Relaxed structures: Pt(111) on LiCl(110) (rock salt structure)

The metal film is strained to fit the substrate, and the learned potential PET-MAD placed it. DFT then relaxed the substrate's upper half and the film's two nearest planes, with the rest of the film rigid.

The substrate's slab alone (20 Cl and 20 Li atoms), relaxed in r2SCAN+rVV10:
40
Lattice="7.184 0 0 0 10.1597 0 0 0 27.6537" pbc="T T F"
Cl 3.584 2.537 5.5
Cl 7.176 2.537 5.5
Cl 3.584 7.617 5.5
Cl 7.176 7.617 5.5
Li 3.587 5.066 5.786
Li 7.179 5.066 5.786
Li 3.587 10.146 5.786
Li 7.179 10.146 5.786
Li 1.779 2.533 7.188
Li 5.371 2.533 7.188
Li 1.779 7.612 7.188
Li 5.371 7.612 7.188
Cl 1.789 5.078 7.337
Cl 5.381 5.078 7.337
Cl 1.789 10.158 7.337
Cl 5.381 10.158 7.337
Li 0 0 9.146
Li 3.592 0 9.146
Cl 0 2.54 9.146
Cl 3.592 2.54 9.146
Li 0 5.08 9.146
Li 3.592 5.08 9.146
Cl 0 7.62 9.146
Cl 3.592 7.62 9.146
Cl 1.794 -0.001 10.943
Cl 1.802 5.078 10.944
Cl 5.385 5.079 10.948
Cl 5.391 10.158 10.937
Li 1.788 2.535 11.08
Li 5.379 2.535 11.07
Li 1.802 7.616 11.066
Li 5.398 7.618 11.073
Li 0.006 0.011 12.464
Li 0.001 5.071 12.483
Li 3.596 5.103 12.467
Li 3.595 10.145 12.468
Cl 7.181 2.544 12.749
Cl 0.002 7.624 12.749
Cl 3.599 7.626 12.75
Cl 3.589 2.512 12.753

The substrate's slab alone (20 Cl and 20 Li atoms), relaxed in r2SCAN+rVV10:
40
Lattice="7.184 0 0 0 10.1597 0 0 0 27.6537" pbc="T T F"
Cl 3.584 2.537 5.5
Cl 7.176 2.537 5.5
Cl 3.584 7.617 5.5
Cl 7.176 7.617 5.5
Li 3.587 5.066 5.786
Li 7.179 5.066 5.786
Li 3.587 10.146 5.786
Li 7.179 10.146 5.786
Li 1.779 2.533 7.188
Li 5.371 2.533 7.188
Li 1.779 7.612 7.188
Li 5.371 7.612 7.188
Cl 1.789 5.078 7.337
Cl 5.381 5.078 7.337
Cl 1.789 10.158 7.337
Cl 5.381 10.158 7.337
Li 0 0 9.146
Li 3.592 0 9.146
Cl 0 2.54 9.146
Cl 3.592 2.54 9.146
Li 0 5.08 9.146
Li 3.592 5.08 9.146
Cl 0 7.62 9.146
Cl 3.592 7.62 9.146
Cl 1.793 0.001 10.953
Cl 5.385 0.001 10.953
Cl 1.793 5.081 10.953
Cl 5.385 5.081 10.953
Li 1.777 2.536 11.1
Li 5.369 2.536 11.1
Li 1.777 7.616 11.1
Li 5.369 7.616 11.1
Li 3.585 5.041 12.503
Li 7.177 5.041 12.503
Li 3.585 10.121 12.503
Li 7.177 10.121 12.503
Cl 3.576 2.545 12.787
Cl 7.168 2.545 12.787
Cl 3.576 7.625 12.787
Cl 7.168 7.625 12.787

The strained film alone (44 Pt atoms), relaxed in r2SCAN+rVV10:
44
Lattice="7.184 0 0 0 10.1597 0 0 0 27.6537" pbc="T T F"
Pt 0.812 0.57 15.064
Pt 3.425 1.494 15.064
Pt 6.037 2.417 15.064
Pt 1.466 3.341 15.064
Pt 4.078 4.264 15.064
Pt 6.69 5.188 15.064
Pt 2.119 6.112 15.064
Pt 4.731 7.035 15.064
Pt 0.159 7.959 15.064
Pt 2.772 8.883 15.064
Pt 5.384 9.806 15.064
Pt 2.38 0.279 17.336
Pt 4.992 1.202 17.336
Pt 0.421 2.126 17.336
Pt 3.033 3.05 17.336
Pt 5.646 3.973 17.336
Pt 1.074 4.897 17.336
Pt 3.686 5.82 17.336
Pt 6.299 6.744 17.336
Pt 1.727 7.668 17.336
Pt 4.339 8.591 17.336
Pt 6.952 9.515 17.336
Pt 6.535 0.894 19.581
Pt 1.964 1.817 19.581
Pt 4.576 2.741 19.581
Pt 0.004 3.665 19.581
Pt 2.617 4.588 19.581
Pt 5.229 5.512 19.581
Pt 0.657 6.435 19.581
Pt 3.27 7.359 19.581
Pt 5.882 8.283 19.581
Pt 1.311 9.206 19.581
Pt 3.923 10.13 19.581
Pt 0.875 0.586 21.847
Pt 3.487 1.509 21.847
Pt 6.1 2.433 21.847
Pt 1.528 3.357 21.847
Pt 4.141 4.28 21.847
Pt 6.753 5.204 21.847
Pt 2.181 6.128 21.847
Pt 4.794 7.051 21.847
Pt 0.222 7.975 21.847
Pt 2.834 8.898 21.847
Pt 5.447 9.822 21.847
